Relaxed structures from a DFT study of a Si dangling bond (backed by two Ge and one O) near the interface of HfO2/SiO2 on Si0.75Ge0.25(001) strained to Si

They can include metastable forms and reference structures, such as a clean host or a free molecule. Learned potentials proposed many of the starting structures, and made any amorphous part.

A reaction's end (FGe22H5Hf33O130Si100), relaxed in r2SCAN:
291
Lattice="10.8885 0 0 0 10.8885 0 1.0626 -0.3853 38.1647" pbc="T T T"
O 2.833 2.765 0.084
O 8.304 8.133 0.132
Si 4.043 3.858 0.224
Si 9.469 9.268 0.204
Si 1.579 1.756 0.325
Si 1.977 7.04 0.307
Si 4.038 9.368 0.339
Si 7.202 6.975 0.399
Si 7.501 1.803 0.49
Si 9.136 3.573 0.493
Si 0.23 8.133 1.508
Si 8.507 0.048 1.638
Ge 2.803 0.066 1.55
Si 5.67 2.768 1.608
Si 3.062 5.496 1.645
Ge 5.59 8.165 1.642
Ge 8.293 5.388 1.74
Ge 0.058 2.753 1.771
Si 4.286 1.373 2.942
Ge 1.55 4.204 3.005
Si 9.797 6.786 2.971
Si 1.507 9.515 2.978
Ge 7.014 9.611 2.975
Si 6.905 4.086 3.137
Si 4.325 6.797 3.118
Si 9.759 1.288 3.179
Si 5.604 0.037 4.377
Ge 2.925 2.731 4.365
Si 8.337 2.709 4.43
Si 0.193 5.503 4.44
Si 2.904 8.196 4.375
Ge 8.393 8.157 4.356
Si 5.642 5.465 4.521
Si 0.248 10.839 4.477
Si 1.58 1.363 5.809
Si 6.967 1.364 5.758
Si 4.249 4.1 5.793
Si 9.725 4.091 5.784
Si 1.557 6.85 5.761
Si 7.032 6.826 5.829
Si 4.277 9.545 5.773
Si 9.732 9.516 5.783
Ge 8.347 0 7.143
Si 2.958 0.038 7.171
Si 0.2 2.728 7.164
Ge 5.604 2.714 7.151
Ge 2.897 5.478 7.168
Si 8.401 5.469 7.176
Ge 11.061 8.144 7.177
Si 5.648 8.191 7.171
Si 9.727 1.367 8.532
Ge 6.991 4.117 8.546
Ge 1.561 9.563 8.548
Si 4.284 1.367 8.592
Si 1.534 4.101 8.554
Si 4.307 6.816 8.551
Si 9.715 6.795 8.605
Si 7 9.532 8.568
Si 5.682 0.024 9.94
Si 11.028 -0.001 9.916
Si 2.939 2.789 9.907
Si 8.352 8.18 9.949
Ge 8.35 2.697 9.955
Si 11.086 5.443 9.956
Si 5.623 5.465 9.95
Ge 2.953 8.171 9.962
Si 1.544 1.392 11.139
Si 9.693 4.109 11.293
Si 1.552 6.801 11.333
Si 6.976 6.825 11.296
Si 4.364 9.558 11.295
Si 6.992 1.339 11.403
Si 4.3 4.109 11.364
Si 9.687 9.539 11.359
Ge 2.949 0.102 12.516
Ge 11.047 2.654 12.554
Si 2.967 5.528 12.711
Ge 8.324 5.469 12.702
Si 11.087 8.175 12.688
Si 8.327 -0.029 12.806
Si 5.652 2.726 12.769
Ge 5.673 8.186 12.757
Ge 1.554 4.066 13.894
Si 1.636 9.59 13.884
Si 4.278 1.325 14.085
Si 9.759 1.313 14.075
Si 9.735 6.843 14.086
Si 6.974 4.096 14.171
Si 4.227 6.904 14.194
Ge 7.025 9.518 14.359
Si 2.632 2.496 15.241
Si 10.91 5.206 15.243
Si 0.536 0.169 15.309
Si 8.702 2.961 15.331
Si 3.248 8.762 15.362
Si 5.044 10.411 15.41
Si 5.829 5.751 15.458
Si 8.244 7.826 15.635
O 1.56 1.369 15.752
O 9.808 4.095 15.809
O 7.054 6.743 15.895
H 0.791 5.816 16.347
O 3.061 3.298 16.585
O 8.168 2.185 16.668
O 11.177 10.237 16.715
H 5.282 -0.045 16.818
O 2.462 8.639 16.832
O 5.105 5.404 16.878
O 8.891 8.066 17.131
Si 1.264 9.354 17.689
Si 2.589 3.371 18.131
O 6.47 3.547 18.05
Si 7.853 2.709 18.167
O 1.064 3.965 18.239
O 10.026 5.898 18.166
Si 5.308 4.647 18.283
Si 9.778 7.487 18.37
O 11.21 8.24 18.389
O 2.681 1.891 18.749
O 9.222 3.456 18.66
O 3.822 4.211 18.802
Si 10.498 4.479 18.815
O 1.952 10.256 18.842
O 7.44 1.494 19.125
O 5.944 5.572 19.453
Si 2.06 0.748 19.689
O 8.995 7.728 19.798
O 0.559 1.271 20.052
O 6.661 10.064 20.143
Si 7.525 0.54 20.414
O 10.725 4.726 20.386
O 9.121 0.251 20.599
O 2.921 0.559 21.038
Si 6.384 5.182 20.966
Si 10.383 1.026 21.217
O 7.828 4.524 21.235
Si 9.192 7.984 21.391
Hf 5.995 8.793 21.474
O 5.281 4.149 21.595
O 6.382 6.654 21.671
O 10.364 8.946 21.744
O 7.069 1.206 21.805
O 3.247 5.747 21.822
Hf 9.712 4.456 21.993
O 4.144 8.22 22.039
O 10.024 2.409 22.062
O 9.318 6.573 22.244
O 7.853 8.566 22.22
O 2.849 3.13 22.324
O 1.545 7.687 22.309
Si 3.885 4.355 22.351
O 11.038 0.272 22.497
Si 3.009 7.175 22.528
O 5.387 10.27 22.735
Hf 3.143 1.023 22.948
O 11.288 4.805 23.306
Hf 0.689 9.224 23.284
O 2.58 9.944 23.449
Hf 7.577 6.629 23.497
Hf 6.574 0.841 23.694
O 4.898 1.949 23.741
O 1.586 1.803 23.893
O 3.836 4.59 24.009
O 6.466 4.999 23.978
Hf 10.43 1.53 24.12
O 8.855 4.855 24.111
O 8.403 1.973 24.165
O 3.342 7.197 24.203
O 5.875 7.607 24.2
Hf 1.841 3.818 24.333
Hf 4.434 9.184 24.285
O 11.457 7.818 24.818
Hf 10.425 6.022 24.895
O 10.63 10.591 24.891
O 8.725 7.443 24.951
O 6.217 10.138 25.049
Hf 5.035 5.913 25.143
O 3.712 0.326 25.213
Hf 7.497 3.597 25.172
O 10.995 3.064 25.417
O 1.376 5.47 25.625
O 6.576 1.662 25.704
Hf 4.537 2.19 25.878
O 2.712 3.001 26.059
O 5.581 4.001 26.089
Hf 2.152 7.307 26.167
O 3.711 8.762 26.186
O 6.695 6.261 26.484
O 3.756 6.014 26.666
O 8.598 9.756 26.683
O 9.786 5.985 26.769
Hf 6.814 -0.257 26.915
Hf 8.294 7.574 26.947
Hf 10.517 10.41 26.945
O 1.451 0.764 27.006
O 1.276 9.109 27.024
O 7.989 3.748 27.064
Hf 3.016 10.463 27.061
O 9.917 1.442 27.186
Hf 0.936 2.705 27.318
O 4.684 0.881 27.509
O 6.483 8.808 27.715
Hf 6.505 4.907 28.055
O 1.94 6.892 28.224
O 9.969 7.932 28.182
O 7.26 1.122 28.347
O 10.383 3.904 28.359
Hf 8.87 2.486 28.529
O 2.235 3.784 28.478
O 4.899 3.662 28.617
Hf 3.377 5.463 28.651
O 8.021 6.159 28.709
Hf 9.955 5.845 28.914
O 5.22 6.385 29.011
O 2.778 9.697 29.019
O 10.616 10.323 29.026
Hf 0.832 8.501 29.131
Hf 5.59 1.865 29.362
O 0.918 1.861 29.494
O 7.294 3.456 29.561
Hf 5.762 8.327 29.553
O 5.401 10.48 29.816
O 3.718 1.496 30.052
O 11.077 6.928 30.271
O 9.273 1.869 30.425
Hf 2.348 2.962 30.36
O 2.899 5.11 30.537
O 7.399 8.217 30.5
Hf 10.892 0.484 30.733
Hf 3.593 10.352 30.677
O 9.534 4.662 30.893
O 0.927 9.36 31.033
O 4.42 8.477 31.075
O 5.848 2.477 31.395
Hf 7.927 3.225 31.549
O 1.923 0.874 31.751
O 1.052 3.688 31.808
Si 10.575 4.504 32.111
Si 7.727 8.388 32.073
O 3.503 3.378 32.22
O 7.056 4.897 32.226
O 9.19 7.836 32.338
Hf 11.185 7.868 32.298
O 9.881 0.076 32.429
O 2.4 7.217 32.433
O 7.462 9.93 32.473
Hf 2.519 5.192 32.614
Si 4.822 2.582 32.665
O 7.807 1.687 32.782
O 11.235 5.812 32.778
O 3.148 9.828 32.833
O 6.524 7.558 32.872
O 4.239 1.099 33.03
Si 8.41 0.228 33.076
Si 2.717 0.47 33.135
O 4.718 5.951 33.106
O 9.749 3.582 33.207
Si 6.369 5.923 33.232
Hf 4.067 7.971 33.152
O 5.429 3.299 34
O 11.19 8.711 34.096
H 5.574 9.619 34.239
O 1.903 0.775 34.459
O 2.425 5.166 34.579
O 8.258 0.047 34.7
O 7.172 5.824 34.651
H 5.194 9.354 34.833
Si 9.965 3.425 34.868
O 3.389 7.583 34.99
O 11.493 2.88 35.211
O 8.774 2.494 35.402
O 9.624 4.902 35.415
O 9.241 7.459 35.394
O 3.476 2.525 35.482
Si 5.104 2.779 35.527
Si 10.742 8.12 35.52
Si 1.94 1.955 35.58
Si 8.474 6.047 35.608
Si 2.413 6.416 35.601
Si 7.797 1.222 35.708
O 6.186 1.55 35.662
O 11.794 6.946 35.883
O 5.434 3.774 36.782
O 10.808 9.192 36.773
O 1.839 1.265 37.044
O 2.825 5.848 37.074
O 7.86 5.968 37.111
O 8.134 0.767 37.211
F 5.78 9.585 37.184
H 10.699 3.625 37.341
O 4.007 7.897 38.004

A reaction's end (FGe22H5Hf33O130Si100), relaxed in HSE06:
291
Lattice="10.8885 0 0 0 10.8885 0 1.0626 -0.3853 38.1647" pbc="T T T"
O 2.843 2.75 0.112
O 8.313 8.129 0.163
Si 9.481 9.257 0.223
Si 1.595 1.734 0.349
Si 4.049 3.842 0.253
Si 1.994 7.051 0.308
Si 4.063 9.379 0.297
Si 7.2 6.981 0.421
Si 7.499 1.791 0.51
Si 9.13 3.557 0.517
Si 0.244 8.126 1.522
Ge 2.823 0.044 1.564
Si 8.514 0.039 1.649
Si 5.675 2.758 1.634
Si 3.066 5.497 1.649
Ge 5.58 8.174 1.65
Ge 0.061 2.742 1.782
Ge 8.294 5.381 1.752
Si 4.291 1.361 2.957
Ge 1.553 4.204 3.007
Si 9.806 6.778 2.976
Si 1.514 9.511 2.99
Ge 7.016 9.607 2.984
Si 4.33 6.793 3.125
Si 9.76 1.28 3.189
Si 6.909 4.081 3.153
Si 5.609 0.031 4.388
Ge 2.926 2.727 4.366
Si 8.342 2.704 4.436
Si 0.196 5.496 4.446
Ge 8.398 8.149 4.357
Si 2.908 8.189 4.381
Si 5.643 5.462 4.528
Si 0.253 10.832 4.484
Si 1.583 1.358 5.812
Si 6.97 1.36 5.761
Si 4.251 4.095 5.794
Si 9.729 4.085 5.787
Si 1.56 6.844 5.761
Si 7.036 6.821 5.832
Si 4.281 9.537 5.777
Si 9.735 9.509 5.783
Ge 8.35 -0.005 7.141
Si 2.962 0.034 7.17
Si 0.204 2.723 7.164
Ge 5.605 2.708 7.15
Ge 2.898 5.473 7.167
Si 8.405 5.463 7.175
Ge 11.063 8.137 7.176
Si 5.652 8.185 7.171
Si 9.732 1.362 8.529
Ge 6.993 4.112 8.543
Si 4.312 6.811 8.547
Ge 1.564 9.559 8.545
Si 4.286 1.361 8.591
Si 1.535 4.095 8.552
Si 9.717 6.788 8.604
Si 7.002 9.527 8.565
Si 5.685 0.019 9.934
Si 11.029 -0.007 9.91
Si 2.941 2.785 9.9
Si 5.624 5.46 9.944
Si 8.354 8.175 9.942
Ge 8.352 2.69 9.95
Si 11.09 5.437 9.951
Ge 2.957 8.167 9.957
Si 1.545 1.387 11.127
Si 9.696 4.105 11.283
Si 1.555 6.797 11.326
Si 6.976 6.821 11.282
Si 9.689 9.534 11.349
Si 4.369 9.553 11.288
Si 6.993 1.332 11.397
Si 4.302 4.105 11.354
Ge 2.952 0.099 12.503
Ge 11.048 2.647 12.542
Si 2.974 5.528 12.699
Ge 8.325 5.468 12.686
Ge 5.677 8.18 12.747
Si 11.088 8.17 12.675
Si 8.33 -0.036 12.794
Si 5.651 2.722 12.757
Ge 1.558 4.064 13.875
Si 1.638 9.584 13.867
Si 4.279 1.321 14.072
Si 9.759 1.306 14.061
Si 9.733 6.841 14.07
Si 6.975 4.094 14.15
Si 4.232 6.901 14.185
Ge 7.029 9.51 14.345
Si 2.631 2.492 15.224
Si 10.904 5.199 15.218
Si 0.54 0.165 15.288
Si 8.697 2.957 15.309
Si 3.252 8.761 15.341
Si 5.838 5.747 15.445
Si 5.046 10.405 15.387
Si 8.247 7.821 15.625
O 1.559 1.365 15.72
O 9.8 4.09 15.773
O 7.059 6.739 15.878
H 0.774 5.802 16.332
O 8.16 2.191 16.649
O 3.049 3.288 16.573
O 11.189 10.238 16.695
H 5.283 -0.057 16.796
O 2.473 8.646 16.814
O 5.124 5.389 16.865
O 8.896 8.059 17.119
Si 1.275 9.358 17.668
Si 2.583 3.372 18.116
O 6.466 3.529 18.056
Si 7.856 2.706 18.151
O 1.064 3.974 18.234
O 10.041 5.907 18.165
Si 5.311 4.635 18.272
Si 9.79 7.493 18.357
O 11.218 8.247 18.365
O 9.219 3.468 18.63
O 2.666 1.898 18.744
O 3.821 4.207 18.779
Si 10.498 4.481 18.805
O 1.959 10.26 18.824
O 7.468 1.488 19.112
O 5.94 5.555 19.447
Si 2.054 0.747 19.676
O 9.017 7.739 19.789
O 11.438 1.252 20.043
O 6.66 10.067 20.128
Si 7.524 0.539 20.404
O 10.707 4.707 20.378
O 9.115 0.245 20.611
O 2.914 0.568 21.024
Si 6.37 5.176 20.964
Si 10.381 1.018 21.214
O 7.81 4.523 21.249
Si 9.189 7.975 21.385
Hf 5.99 8.786 21.448
O 5.263 4.154 21.596
O 6.363 6.649 21.662
O 7.056 1.203 21.79
O 3.234 5.752 21.829
O 10.345 8.937 21.776
Hf 9.7 4.452 21.988
O 4.147 8.22 22.046
O 10.023 2.401 22.058
O 9.306 6.563 22.23
O 7.84 8.546 22.197
O 2.837 3.14 22.33
O 1.55 7.703 22.303
Si 3.871 4.362 22.355
O 11.042 0.272 22.492
Si 3.007 7.181 22.53
O 5.413 10.245 22.731
Hf 3.121 1.031 22.935
O 11.264 4.796 23.313
Hf 0.69 9.228 23.288
O 2.586 9.951 23.44
Hf 7.565 6.625 23.486
Hf 6.567 0.841 23.68
O 4.879 1.928 23.728
O 1.574 1.815 23.887
O 3.827 4.591 24.009
O 6.458 5 23.986
Hf 10.425 1.541 24.108
O 8.841 4.855 24.107
O 8.392 1.978 24.16
O 3.337 7.199 24.201
O 5.869 7.596 24.209
Hf 1.83 3.824 24.342
Hf 4.436 9.181 24.275
O 11.449 7.816 24.813
Hf 10.409 6.022 24.895
O 8.712 7.425 24.948
O 10.622 10.606 24.885
O 6.203 10.147 25.052
O 3.697 0.329 25.218
Hf 7.483 3.599 25.175
Hf 5.029 5.907 25.151
O 10.991 3.059 25.422
O 1.364 5.476 25.618
O 6.56 1.669 25.684
Hf 4.525 2.183 25.865
O 2.701 3.002 26.062
O 5.569 3.999 26.089
Hf 2.145 7.307 26.165
O 3.692 8.767 26.171
O 6.682 6.257 26.497
O 3.746 6.018 26.672
O 8.595 9.749 26.68
O 9.778 5.987 26.773
Hf 6.812 -0.264 26.913
Hf 10.511 10.425 26.938
O 1.441 0.766 27.011
Hf 8.288 7.562 26.95
O 1.259 9.11 27.018
Hf 3.005 10.464 27.05
O 7.964 3.746 27.072
O 9.911 1.451 27.195
Hf 0.928 2.706 27.33
O 4.67 0.889 27.503
O 6.488 8.813 27.729
Hf 6.493 4.912 28.066
O 1.935 6.893 28.221
O 9.955 7.914 28.195
O 7.243 1.125 28.339
O 10.366 3.905 28.366
Hf 8.85 2.492 28.525
O 2.219 3.794 28.495
O 4.897 3.664 28.631
Hf 3.368 5.465 28.656
O 8.016 6.149 28.713
Hf 9.952 5.85 28.922
O 5.207 6.397 29.016
O 2.774 9.675 29.001
O 10.601 10.32 29.012
Hf 0.819 8.502 29.121
Hf 5.578 1.856 29.364
O 0.918 1.867 29.494
O 7.279 3.447 29.579
Hf 5.762 8.337 29.57
O 5.376 10.478 29.802
O 3.714 1.489 30.067
O 11.094 6.927 30.27
O 9.258 1.862 30.415
Hf 2.349 2.963 30.38
O 7.402 8.224 30.505
O 2.947 5.079 30.555
Hf 10.874 0.498 30.711
Hf 3.56 10.342 30.659
O 9.537 4.654 30.933
O 0.924 9.38 31.01
O 4.441 8.516 31.111
O 5.841 2.443 31.423
Hf 7.927 3.234 31.558
O 1.908 0.932 31.742
O 1.068 3.717 31.812
Si 10.591 4.516 32.142
Si 7.774 8.406 32.066
O 3.492 3.334 32.266
O 7.052 4.893 32.251
O 9.237 7.854 32.308
Hf 11.229 7.884 32.306
O 7.553 9.958 32.433
O 9.943 0.137 32.458
O 2.433 7.235 32.452
Hf 2.547 5.219 32.621
Si 4.823 2.558 32.69
O 7.838 1.702 32.795
O 11.265 5.83 32.781
O 3.034 9.838 32.782
O 6.59 7.577 32.886
Si 8.464 0.251 33.083
Si 2.652 0.475 33.121
O 4.25 1.038 33.085
O 4.754 6.008 33.128
Si 6.403 5.954 33.245
Hf 4.104 8.026 33.203
O 9.791 3.601 33.252
H 5.034 -0.223 33.785
O 5.426 3.27 34.021
O 11.19 8.715 34.108
F 5.258 9.79 34.127
O 1.889 0.799 34.462
O 2.458 5.178 34.583
O 8.287 0.058 34.702
O 7.197 5.832 34.664
Si 9.988 3.434 34.908
O 3.399 7.598 35.009
O 11.512 2.89 35.264
O 8.8 2.49 35.427
O 9.258 7.457 35.411
O 3.493 2.498 35.507
O 9.627 4.901 35.462
Si 10.757 8.118 35.532
Si 1.95 1.952 35.611
Si 5.115 2.762 35.554
Si 8.485 6.054 35.635
Si 2.432 6.423 35.608
Si 7.821 1.222 35.717
O 6.202 1.532 35.656
O 11.81 6.944 35.876
O 5.452 3.742 36.809
O 10.822 9.176 36.793
O 1.864 1.24 37.061
O 2.827 5.853 37.083
O 7.857 5.989 37.129
O 8.122 0.766 37.226
H 5.778 9.57 37.259
H 10.684 3.604 37.362
O 4.01 7.9 37.994

A reaction's end (FGe22H5Hf33O130Si100), relaxed in HSE06:
291
Lattice="10.8885 0 0 0 10.8885 0 1.0626 -0.3853 38.1647" pbc="T T T"
O 2.83 2.758 0.117
Si 4.036 3.85 0.246
O 8.301 8.132 0.166
Si 9.466 9.264 0.225
Si 1.578 1.748 0.346
Si 1.97 7.042 0.322
Si 7.197 6.976 0.418
Si 4.029 9.366 0.362
Si 7.491 1.801 0.516
Si 9.122 3.565 0.522
Si 0.225 8.13 1.528
Ge 2.797 0.065 1.576
Si 5.662 2.766 1.633
Si 8.501 0.044 1.654
Si 3.054 5.494 1.656
Ge 5.582 8.161 1.662
Ge 0.05 2.747 1.788
Ge 8.285 5.386 1.761
Si 4.282 1.371 2.963
Ge 1.542 4.204 3.017
Si 9.793 6.783 2.986
Si 1.499 9.512 2.997
Ge 7.007 9.61 2.99
Si 4.316 6.79 3.134
Si 9.751 1.282 3.195
Si 6.896 4.084 3.156
Si 5.598 0.035 4.392
Ge 2.917 2.731 4.376
Si 8.332 2.707 4.44
Si 2.898 8.193 4.387
Ge 8.387 8.154 4.367
Si 0.186 5.5 4.453
Si 5.634 5.463 4.536
Si 0.242 10.835 4.492
Si 1.573 1.361 5.82
Si 6.961 1.363 5.766
Si 4.241 4.099 5.803
Si 9.718 4.089 5.793
Si 1.55 6.848 5.768
Si 7.025 6.825 5.84
Si 4.27 9.542 5.783
Si 9.725 9.513 5.792
Ge 8.34 0 7.149
Si 2.952 0.038 7.177
Ge 5.597 2.712 7.158
Si 11.082 2.728 7.17
Ge 2.889 5.478 7.174
Si 8.395 5.467 7.182
Ge 11.054 8.142 7.184
Si 5.642 8.19 7.177
Si 9.722 1.367 8.536
Si 4.277 1.365 8.598
Si 1.526 4.1 8.558
Ge 6.984 4.116 8.551
Si 4.302 6.816 8.555
Si 9.708 6.792 8.61
Si 6.992 9.531 8.572
Ge 1.555 9.564 8.552
Si 5.676 0.023 9.941
Si 11.02 -0.002 9.917
Si 2.932 2.79 9.907
Si 8.345 8.18 9.948
Ge 8.343 2.695 9.958
Si 11.081 5.442 9.958
Si 5.615 5.465 9.95
Ge 2.949 8.172 9.965
Si 1.536 1.392 11.134
Si 9.687 4.11 11.291
Si 1.546 6.802 11.333
Si 6.968 6.827 11.289
Si 4.36 9.558 11.296
Si 6.984 1.337 11.404
Si 4.293 4.11 11.361
Si 9.68 9.54 11.356
Ge 2.943 0.105 12.51
Ge 11.04 2.652 12.549
Si 2.966 5.534 12.706
Ge 8.316 5.474 12.693
Si 11.079 8.176 12.682
Si 8.321 -0.03 12.801
Si 5.642 2.728 12.764
Ge 5.669 8.186 12.754
Ge 1.55 4.07 13.882
Si 1.63 9.59 13.874
Si 4.271 1.328 14.079
Si 9.751 1.311 14.068
Si 9.725 6.848 14.077
Si 6.966 4.1 14.156
Si 4.224 6.907 14.192
Ge 7.021 9.516 14.352
Si 2.624 2.499 15.232
Si 10.896 5.205 15.223
Si 0.532 0.172 15.295
Si 8.688 2.963 15.316
Si 3.244 8.767 15.349
Si 5.039 10.412 15.394
Si 5.83 5.753 15.452
Si 8.24 7.827 15.632
O 1.551 1.372 15.726
O 9.792 4.098 15.777
O 7.052 6.745 15.883
H 0.765 5.808 16.338
O 3.042 3.295 16.58
O 8.152 2.199 16.656
O 11.182 10.245 16.702
H 5.276 -0.05 16.803
O 2.466 8.654 16.82
O 5.117 5.396 16.873
O 8.889 8.065 17.126
Si 1.268 9.366 17.676
Si 2.577 3.38 18.124
O 6.461 3.538 18.064
Si 7.851 2.714 18.159
O 1.058 3.983 18.24
O 10.034 5.914 18.173
Si 5.305 4.644 18.28
Si 9.783 7.501 18.366
O 11.212 8.255 18.372
O 9.214 3.475 18.636
O 2.658 1.905 18.75
O 3.815 4.214 18.786
Si 10.492 4.489 18.813
O 1.952 10.268 18.832
O 7.462 1.494 19.118
O 5.934 5.566 19.454
Si 2.047 0.755 19.684
O 9.012 7.749 19.796
O 11.432 1.258 20.052
O 6.652 10.076 20.137
Si 7.518 0.547 20.412
O 10.702 4.715 20.385
O 9.109 0.253 20.618
O 2.909 0.577 21.031
Si 6.368 5.188 20.97
Si 10.374 1.026 21.224
O 7.807 4.532 21.252
Si 9.186 7.986 21.393
Hf 5.985 8.797 21.462
O 5.261 4.166 21.602
O 6.363 6.66 21.669
O 7.051 1.214 21.797
O 3.232 5.764 21.838
O 10.345 8.944 21.784
Hf 9.696 4.46 21.997
O 4.141 8.231 22.046
O 10.019 2.41 22.065
O 9.302 6.572 22.236
O 7.838 8.557 22.206
O 2.838 3.152 22.338
O 1.546 7.711 22.317
Si 3.871 4.374 22.363
O 11.031 0.279 22.503
Si 3.005 7.194 22.539
O 5.403 10.259 22.741
Hf 3.121 1.039 22.941
O 11.262 4.806 23.317
Hf 0.688 9.238 23.299
O 2.584 9.962 23.45
Hf 7.563 6.637 23.494
Hf 6.566 0.851 23.688
O 4.877 1.938 23.738
O 1.572 1.823 23.888
O 3.826 4.605 24.017
O 6.456 5.011 23.994
Hf 10.423 1.546 24.119
O 8.84 4.866 24.113
O 8.392 1.986 24.168
O 3.337 7.215 24.21
O 5.867 7.61 24.214
Hf 1.829 3.833 24.345
Hf 4.433 9.197 24.293
O 11.448 7.83 24.827
Hf 10.411 6.034 24.898
O 10.627 10.614 24.9
O 8.714 7.44 24.951
O 6.209 10.158 25.058
O 3.7 0.333 25.233
Hf 7.483 3.61 25.183
Hf 5.029 5.92 25.159
O 10.992 3.066 25.427
O 1.363 5.487 25.621
O 6.56 1.68 25.691
Hf 4.523 2.19 25.872
O 2.701 3.009 26.059
O 5.57 4.009 26.099
Hf 2.144 7.318 26.176
O 3.696 8.776 26.189
O 6.685 6.269 26.499
O 3.743 6.029 26.675
O 8.598 9.764 26.689
O 9.775 5.998 26.774
Hf 6.816 -0.246 26.92
O 1.447 0.773 27.023
Hf 8.29 7.579 26.953
O 1.27 9.122 27.037
Hf 10.517 10.429 26.954
O 7.971 3.756 27.078
Hf 3.01 10.471 27.076
O 9.917 1.456 27.206
Hf 0.928 2.712 27.33
O 4.679 0.901 27.512
O 6.489 8.827 27.73
Hf 6.5 4.921 28.07
O 1.931 6.901 28.229
O 9.965 7.931 28.19
O 7.248 1.14 28.346
O 10.374 3.915 28.367
Hf 8.86 2.499 28.541
O 2.231 3.79 28.487
O 4.898 3.685 28.642
Hf 3.371 5.472 28.66
O 8.017 6.171 28.715
Hf 9.951 5.859 28.918
O 5.208 6.405 29.018
O 2.773 9.704 29.036
O 10.613 10.327 29.031
Hf 0.825 8.51 29.139
Hf 5.583 1.878 29.369
O 0.912 1.872 29.515
O 7.288 3.463 29.577
Hf 5.762 8.345 29.566
O 5.391 10.491 29.816
O 3.716 1.508 30.063
O 11.069 6.937 30.278
O 9.259 1.869 30.429
Hf 2.345 2.974 30.37
O 2.886 5.112 30.542
O 7.394 8.241 30.519
Hf 10.883 0.489 30.74
Hf 3.592 10.366 30.69
O 9.537 4.65 30.924
O 0.908 9.365 31.041
O 4.428 8.501 31.092
O 5.849 2.477 31.412
Hf 7.925 3.23 31.563
O 1.921 0.871 31.76
O 1.061 3.694 31.829
Si 10.582 4.501 32.136
Si 7.733 8.402 32.087
O 3.511 3.394 32.222
O 7.058 4.899 32.254
O 9.193 7.849 32.342
Hf 11.183 7.872 32.309
O 9.882 0.09 32.44
O 2.406 7.225 32.442
O 7.472 9.939 32.5
Hf 2.523 5.202 32.622
Si 4.819 2.589 32.675
O 7.818 1.696 32.798
O 11.244 5.817 32.78
O 3.151 9.84 32.845
O 6.537 7.566 32.886
O 4.227 1.111 33.034
Si 8.418 0.24 33.094
Si 2.712 0.477 33.146
O 4.731 5.971 33.123
O 9.774 3.588 33.243
Hf 4.069 7.98 33.165
Si 6.38 5.936 33.251
O 5.415 3.296 34.018
O 11.181 8.706 34.112
H 5.589 9.605 34.275
O 1.901 0.786 34.468
O 2.431 5.185 34.587
O 8.268 0.06 34.716
O 7.18 5.837 34.669
Si 9.979 3.429 34.9
H 5.193 9.349 34.865
O 3.393 7.595 35.002
O 11.503 2.883 35.253
O 8.792 2.493 35.426
O 9.621 4.901 35.447
O 9.248 7.455 35.419
O 3.481 2.513 35.507
Si 5.105 2.773 35.545
Si 10.746 8.12 35.538
Si 1.945 1.949 35.604
Si 8.476 6.05 35.631
Si 2.421 6.429 35.611
Si 7.807 1.231 35.726
O 6.199 1.559 35.67
O 11.804 6.955 35.896
O 5.429 3.758 36.807
O 10.806 9.184 36.797
O 1.851 1.248 37.061
O 2.827 5.861 37.084
O 7.857 5.976 37.13
O 8.129 0.781 37.232
F 5.768 9.58 37.208
H 10.676 3.611 37.366
O 3.992 7.904 38.033
